Relaxed crystal structures

Ti2Ge2O5 (C2/m), relaxed in r2SCAN+U:
{"group": "C2/m", "cell": {"a": 18.495, "b": 5.395, "c": 5.703, "beta": 98.86}, "sites": [["Ti", "4i", 0.0949, 0, 0.2982], ["Ti", "4i", 0.1022, 0, 0.8009], ["Ge", "4i", 0.3063, 0, 0.4035], ["Ge", "4i", 0.3066, 0, 0.9026], ["O", "4i", 0.0047, 0, 0.7522], ["O", "8j", 0.1277, 0.2372, 0.0592], ["O", "8j", 0.1278, 0.2374, 0.5692]]}

Ti2Ge2O5 (Pmma), relaxed in r2SCAN+U:
{"group": "Pmma", "cell": {"a": 3.836, "b": 3.871, "c": 15.982}, "sites": [["Ti", "2e", 0.25, 0, 0.0739], ["Ti", "2f", 0.25, 0.5, 0.2205], ["Ge", "2f", 0.75, 0.5, 0.3678], ["Ge", "2e", 0.75, 0, 0.4557], ["O", "2e", 0.75, 0, 0.05], ["O", "2e", 0.25, 0, 0.1966], ["O", "2f", 0.25, 0.5, 0.0973], ["O", "2f", 0.25, 0.5, 0.3415], ["O", "2f", 0.75, 0.5, 0.2508]]}

Ti2Ge2O5 (P-4m2), relaxed in r2SCAN+U:
{"group": "P-4m2", "cell": {"a": 3.81, "c": 64.83}, "sites": [["Ge", "1a", 0, 0, 0], ["Ti", "2g", 0, 0.5, 0.0358], ["Ti", "2f", 0.5, 0.5, 0.0727], ["Ti", "2g", 0.5, 0, 0.1095], ["Ti", "2e", 0, 0, 0.1463], ["Ge", "2g", 0, 0.5, 0.1821], ["Ti", "2f", 0.5, 0.5, 0.218], ["Ti", "2g", 0.5, 0, 0.2548], ["Ti", "2e", 0, 0, 0.2915], ["Ti", "2g", 0, 0.5, 0.3285], ["Ge", "2f", 0.5, 0.5, 0.3651], ["Ge", "2g", 0.5, 0, 0.3871], ["Ge", "2e", 0, 0, 0.4094], ["Ge", "2g", 0, 0.5, 0.4321], ["Ge", "2f", 0.5, 0.5, 0.4547], ["Ge", "2g", 0.5, 0, 0.4773], ["Ge", "1d", 0, 0, 0.5], ["O", "2e", 0, 0, 0.0287], ["O", "2g", 0, 0.5, 0.0054], ["O", "2g", 0, 0.5, 0.0665], ["O", "2f", 0.5, 0.5, 0.0423], ["O", "2f", 0.5, 0.5, 0.1033], ["O", "2g", 0.5, 0, 0.0789], ["O", "2g", 0.5, 0, 0.1399], ["O", "2e", 0, 0, 0.1157], ["O", "2e", 0, 0, 0.1767], ["O", "2g", 0, 0.5, 0.1535], ["O", "2g", 0, 0.5, 0.2109], ["O", "2f", 0.5, 0.5, 0.1876], ["O", "2f", 0.5, 0.5, 0.2486], ["O", "2g", 0.5, 0, 0.2244], ["O", "2g", 0.5, 0, 0.2855], ["O", "2e", 0, 0, 0.261], ["O", "2e", 0, 0, 0.3222], ["O", "2g", 0, 0.5, 0.2978], ["O", "2g", 0, 0.5, 0.3584], ["O", "2f", 0.5, 0.5, 0.3362]]}

Ti2Ge2O5 (Pnma), relaxed in r2SCAN+U:
{"group": "Pnma", "cell": {"a": 20.059, "b": 3.852, "c": 6.484}, "sites": [["Ti", "4c", 0.0871, 0.25, 0.2903], ["Ti", "4c", 0.0281, 0.25, 0.8166], ["Ge", "4c", 0.2395, 0.25, 0.5339], ["Ge", "4c", 0.2004, 0.25, 0.9062], ["O", "4c", 0.067, 0.75, 0.263], ["O", "4c", 0.0068, 0.75, 0.8582], ["O", "4c", 0.1128, 0.25, 0.9701], ["O", "4c", 0.1759, 0.25, 0.337], ["O", "4c", 0.0633, 0.25, 0.5679]]}

Ti2Ge2O5 (Pmm2), relaxed in r2SCAN+U:
{"group": "Pmm2", "cell": {"a": 3.815, "b": 3.821, "c": 64.442}, "sites": [["Ge", "1a", 0, 0, 0], ["Ge", "1b", 0, 0.5, 0.0349], ["Ti", "1d", 0.5, 0.5, 0.0711], ["Ti", "1c", 0.5, 0, 0.108], ["Ti", "1a", 0, 0, 0.1449], ["Ti", "1b", 0, 0.5, 0.1816], ["Ti", "1d", 0.5, 0.5, 0.2185], ["Ti", "1c", 0.5, 0, 0.2553], ["Ti", "1a", 0, 0, 0.2921], ["Ti", "1b", 0, 0.5, 0.3289], ["Ti", "1d", 0.5, 0.5, 0.3658], ["Ti", "1c", 0.5, 0, 0.4025], ["Ti", "1a", 0, 0, 0.4394], ["Ti", "1b", 0, 0.5, 0.4762], ["Ti", "1d", 0.5, 0.5, 0.513], ["Ti", "1c", 0.5, 0, 0.5498], ["Ti", "1a", 0, 0, 0.5867], ["Ti", "1b", 0, 0.5, 0.6236], ["Ge", "1d", 0.5, 0.5, 0.6597], ["Ge", "1c", 0.5, 0, 0.6938], ["Ge", "1a", 0, 0, 0.7288], ["Ge", "1b", 0, 0.5, 0.7509], ["Ge", "1d", 0.5, 0.5, 0.7734], ["Ge", "1c", 0.5, 0, 0.7961], ["Ge", "1a", 0, 0, 0.8188], ["Ge", "1b", 0, 0.5, 0.8416], ["Ge", "1d", 0.5, 0.5, 0.8644], ["Ge", "1c", 0.5, 0, 0.8871], ["Ge", "1a", 0, 0, 0.91], ["Ge", "1b", 0, 0.5, 0.9326], ["Ge", "1d", 0.5, 0.5, 0.9555], ["Ge", "1c", 0.5, 0, 0.9778], ["O", "1a", 0, 0, 0.0289], ["O", "1b", 0, 0.5, 0.0065], ["O", "1b", 0, 0.5, 0.0636], ["O", "1d", 0.5, 0.5, 0.0404], ["O", "1d", 0.5, 0.5, 0.1016], ["O", "1c", 0.5, 0, 0.0772], ["O", "1c", 0.5, 0, 0.1386], ["O", "1a", 0, 0, 0.114], ["O", "1a", 0, 0, 0.1754], ["O", "1b", 0, 0.5, 0.1508], ["O", "1b", 0, 0.5, 0.2122], ["O", "1d", 0.5, 0.5, 0.1877], ["O", "1d", 0.5, 0.5, 0.2491], ["O", "1c", 0.5, 0, 0.2245], ["O", "1c", 0.5, 0, 0.2859], ["O", "1a", 0, 0, 0.2614], ["O", "1a", 0, 0, 0.3228], ["O", "1b", 0, 0.5, 0.2982], ["O", "1b", 0, 0.5, 0.3596], ["O", "1d", 0.5, 0.5, 0.335], ["O", "1d", 0.5, 0.5, 0.3964], ["O", "1c", 0.5, 0, 0.3719], ["O", "1c", 0.5, 0, 0.4333], ["O", "1a", 0, 0, 0.4087], ["O", "1a", 0, 0, 0.4701], ["O", "1b", 0, 0.5, 0.4455], ["O", "1b", 0, 0.5, 0.5069], ["O", "1d", 0.5, 0.5, 0.4824], ["O", "1d", 0.5, 0.5, 0.5438], ["O", "1c", 0.5, 0, 0.5192], ["O", "1c", 0.5, 0, 0.5806], ["O", "1a", 0, 0, 0.556], ["O", "1a", 0, 0, 0.6174], ["O", "1b", 0, 0.5, 0.593], ["O", "1b", 0, 0.5, 0.6542], ["O", "1d", 0.5, 0.5, 0.631], ["O", "1d", 0.5, 0.5, 0.6884], ["O", "1c", 0.5, 0, 0.6652], ["O", "1c", 0.5, 0, 0.7222], ["O", "1a", 0, 0, 0.6999]]}

Ti2Ge2O5 (P2221), relaxed in r2SCAN+U:
{"group": "P222_1", "cell": {"a": 3.829, "b": 64.547, "c": 3.835}, "sites": [["Ti", "2c", 0, 0.0183, 0.25], ["Ti", "2d", 0.5, 0.0549, 0.25], ["Ti", "2d", 0.5, 0.0915, 0.75], ["Ti", "2c", 0, 0.1281, 0.75], ["Ti", "2c", 0, 0.1646, 0.25], ["Ti", "2d", 0.5, 0.2012, 0.25], ["Ti", "2d", 0.5, 0.2378, 0.75], ["Ti", "2c", 0, 0.2746, 0.75], ["Ge", "2c", 0, 0.3105, 0.25], ["Ge", "2d", 0.5, 0.3453, 0.25], ["Ge", "2d", 0.5, 0.3672, 0.75], ["Ge", "2c", 0, 0.3896, 0.75], ["Ge", "2c", 0, 0.4122, 0.25], ["Ge", "2d", 0.5, 0.4349, 0.25], ["Ge", "2d", 0.5, 0.4577, 0.75], ["Ge", "2c", 0, 0.4809, 0.75], ["O", "2c", 0, 0.0123, 0.75], ["O", "2c", 0, 0.0489, 0.25], ["O", "2d", 0.5, 0.0243, 0.25], ["O", "2d", 0.5, 0.0855, 0.25], ["O", "2d", 0.5, 0.0609, 0.75], ["O", "2d", 0.5, 0.1221, 0.75], ["O", "2c", 0, 0.0975, 0.75], ["O", "2c", 0, 0.1587, 0.75], ["O", "2c", 0, 0.1341, 0.25], ["O", "2c", 0, 0.1953, 0.25], ["O", "2d", 0.5, 0.1707, 0.25], ["O", "2d", 0.5, 0.2319, 0.25], ["O", "2d", 0.5, 0.2073, 0.75], ["O", "2d", 0.5, 0.2684, 0.75], ["O", "2c", 0, 0.244, 0.75], ["O", "2c", 0, 0.305, 0.75], ["O", "2c", 0, 0.2818, 0.25], ["O", "2c", 0, 0.3388, 0.25], ["O", "2d", 0.5, 0.3164, 0.25], ["O", "2b", 0.2218, 0.5, 0]]}

Ge2O (Immm), relaxed in r2SCAN+U:
{"group": "Immm", "cell": {"a": 6.934, "b": 4.108, "c": 8.713}, "sites": [["Ge", "8m", 0.1799, 0, 0.1932], ["O", "4e", 0.2671, 0, 0]]}

Ti2Ge2O5 (P21), relaxed in r2SCAN+U:
{"group": "P2_1", "cell": {"a": 4.967, "b": 5.524, "c": 33.422, "beta": 94.23}, "sites": [["Ti", "2a", 0.049, 0, 0.1074], ["Ti", "2a", 0.0848, 0.499, 0.1751], ["Ti", "2a", 0.1169, 0.0027, 0.2427], ["Ti", "2a", 0.1406, 0.5014, 0.3109], ["Ti", "2a", 0.3542, 0.3199, 0.6916], ["Ti", "2a", 0.3785, 0.8351, 0.7574], ["Ti", "2a", 0.417, 0.3355, 0.825], ["Ti", "2a", 0.4505, 0.8351, 0.8927], ["Ge", "2a", 0.0177, 0.4967, 0.0417], ["Ge", "2a", 0.1837, 0.9916, 0.3743], ["Ge", "2a", 0.2238, 0.902, 0.4472], ["Ge", "2a", 0.2356, 0.3409, 0.4663], ["Ge", "2a", 0.2705, 0.335, 0.5409], ["Ge", "2a", 0.2714, 0.8757, 0.5505], ["Ge", "2a", 0.3133, 0.8304, 0.6247], ["Ge", "2a", 0.4827, 0.3389, 0.9583], ["O", "2a", 0.0363, 0.2962, 0.7196], ["O", "2a", 0.0396, 0.7822, 0.7269], ["O", "2a", 0.1007, 0.2866, 0.856], ["O", "2a", 0.103, 0.7884, 0.8618], ["O", "2a", 0.1609, 0.5568, 0.6483], ["O", "2a", 0.1733, 0.0576, 0.6549], ["O", "2a", 0.1908, 0.7821, 0.069], ["O", "2a", 0.2067, 0.2812, 0.0767], ["O", "2a", 0.2308, 0.0488, 0.794], ["O", "2a", 0.2308, 0.5472, 0.7883], ["O", "2a", 0.2685, 0.7865, 0.2062], ["O", "2a", 0.2705, 0.2864, 0.2119], ["O", "2a", 0.2936, 0.5544, 0.9233], ["O", "2a", 0.3092, 0.0535, 0.931], ["O", "2a", 0.3356, 0.7794, 0.3426], ["O", "2a", 0.3396, 0.2716, 0.3547], ["O", "2a", 0.3967, 0.0467, 0.1381], ["O", "2a", 0.3994, 0.5484, 0.1441], ["O", "2a", 0.4607, 0.0498, 0.275], ["O", "2a", 0.4825, 0.549, 0.2801]]}
